Relaxed structures: P63/mmc Ti(0001) on Pm-3m BaMoO3(111)

4 cells of Ti(0001) on 1 of BaMoO3(111), with [1-210] along [10-1]; the film is strained by −2.7% and −2.7% in the plane and +1.7% along its normal. The learned potential PET-MAD placed the film on the substrate, for up to three pairs of terminations. DFT then relaxed up to 6 Å on each side of the interface, with the rest of the substrate held and the rest of the film rigid, and the same atoms of each slab alone.

The interface (Ba5Mo5O15Ti20), relaxed in r2SCAN+rVV10:
45
Lattice="5.6992 0 0 -2.8496 4.9356 0 0 0 34.56" pbc="T T F"
Mo 0 0.009 6.665
O 1.504 0.875 7.286
O 4.192 0.875 7.276
O 2.852 3.211 7.291
Ba -0.001 3.296 7.591
Mo 2.847 1.65 8.544
O -1.415 2.474 9.747
O 1.415 2.476 9.749
O 0.001 4.927 9.746
Ba 5.698 0.001 9.872
Mo -0.001 3.291 10.957
Ba 2.846 1.648 12.12
O -0.002 1.659 12.129
O -1.417 4.109 12.129
O 1.413 4.109 12.129
Mo 5.694 0.003 13.298
O 1.457 0.846 14.449
Ba -0.003 3.292 14.396
O 2.845 3.25 14.448
O 4.236 0.844 14.458
Mo 2.855 1.641 15.732
Ba -2.846 4.931 16.328
O 2.861 0.079 17.286
O 1.506 2.42 17.282
O 4.211 2.418 17.285
Ti 0.009 3.284 18.357
Ti 1.508 0.858 18.729
Ti 4.211 0.859 18.729
Ti 2.86 3.199 18.73
Ti 0.006 1.672 20.879
Ti -1.39 4.092 20.877
Ti 1.404 4.093 20.879
Ti 2.856 1.64 21.075
Ti 1.433 0.817 23.329
Ti 4.283 0.817 23.329
Ti 0.008 3.284 23.329
Ti 2.858 3.284 23.329
Ti 0.007 1.638 25.723
Ti 2.857 1.638 25.723
Ti -1.418 4.106 25.723
Ti 1.432 4.106 25.723
Ti 1.425 0.816 27.933
Ti 4.274 0.816 27.933
Ti 0 3.284 27.933
Ti 2.85 3.284 27.933

The strained slab of P63/mmc Ti(0001) alone (Ti20), relaxed in r2SCAN+rVV10:
20
Lattice="5.6992 0 0 -2.8496 4.9356 0 0 0 22.4" pbc="T T F"
Ti 1.442 0.806 6.588
Ti 4.293 0.807 6.584
Ti 0.015 3.275 6.586
Ti 2.869 3.274 6.586
Ti 0.008 1.635 8.785
Ti 2.858 1.635 8.784
Ti -1.417 4.103 8.787
Ti 1.432 4.103 8.783
Ti 1.433 0.812 11.2
Ti 4.283 0.812 11.2
Ti 0.008 3.28 11.2
Ti 2.858 3.28 11.2
Ti 0.007 1.633 13.595
Ti 2.857 1.633 13.595
Ti -1.417 4.101 13.595
Ti 1.432 4.101 13.595
Ti 1.425 0.812 15.804
Ti 4.275 0.812 15.804
Ti 0 3.279 15.804
Ti 2.85 3.279 15.804

The interface (Ba5Mo5O15Ti20), relaxed in r2SCAN+rVV10:
45
Lattice="5.6992 0 0 -2.8496 4.9356 0 0 0 35.84" pbc="T T F"
Ba 2.849 1.648 7.004
O 0 1.573 7.151
O -1.491 4.151 7.158
O 1.487 4.15 7.155
Mo 5.696 0.003 8.028
Ba -0.002 3.291 9.265
O 1.439 0.832 9.365
O 4.26 0.833 9.364
O 2.847 3.273 9.366
Mo 2.849 1.647 10.529
Ba 0 0 11.66
O 2.85 0 11.66
O -1.425 2.468 11.66
O 1.425 2.468 11.66
Mo -0.003 3.278 12.808
O -0.007 1.611 13.919
Ba 2.844 1.637 13.979
O -1.443 4.074 14.013
O 1.43 4.075 14.018
Mo -0.009 0.041 15.172
O 1.431 0.907 16.18
O 4.255 0.921 16.184
Ba -0.01 3.244 16.265
O 2.839 3.61 16.672
Mo 2.839 1.387 17.558
Ti 2.846 4.029 18.585
Ti -0.002 4.353 19.566
Ti 1.496 1.716 19.73
Ti 4.204 1.712 19.724
Ti -1.45 3.456 21.733
Ti 1.448 3.459 21.735
Ti -0.001 0.918 21.808
Ti 2.849 0.917 22.029
Ti 1.416 1.764 24.227
Ti 4.266 1.764 24.227
Ti -0.009 4.232 24.227
Ti 2.841 4.232 24.227
Ti -0.008 0.94 26.62
Ti 2.841 0.94 26.62
Ti -1.433 3.407 26.62
Ti 1.417 3.407 26.62
Ti 1.412 1.757 28.83
Ti 4.262 1.757 28.83
Ti -0.013 4.224 28.83
Ti 2.837 4.224 28.83
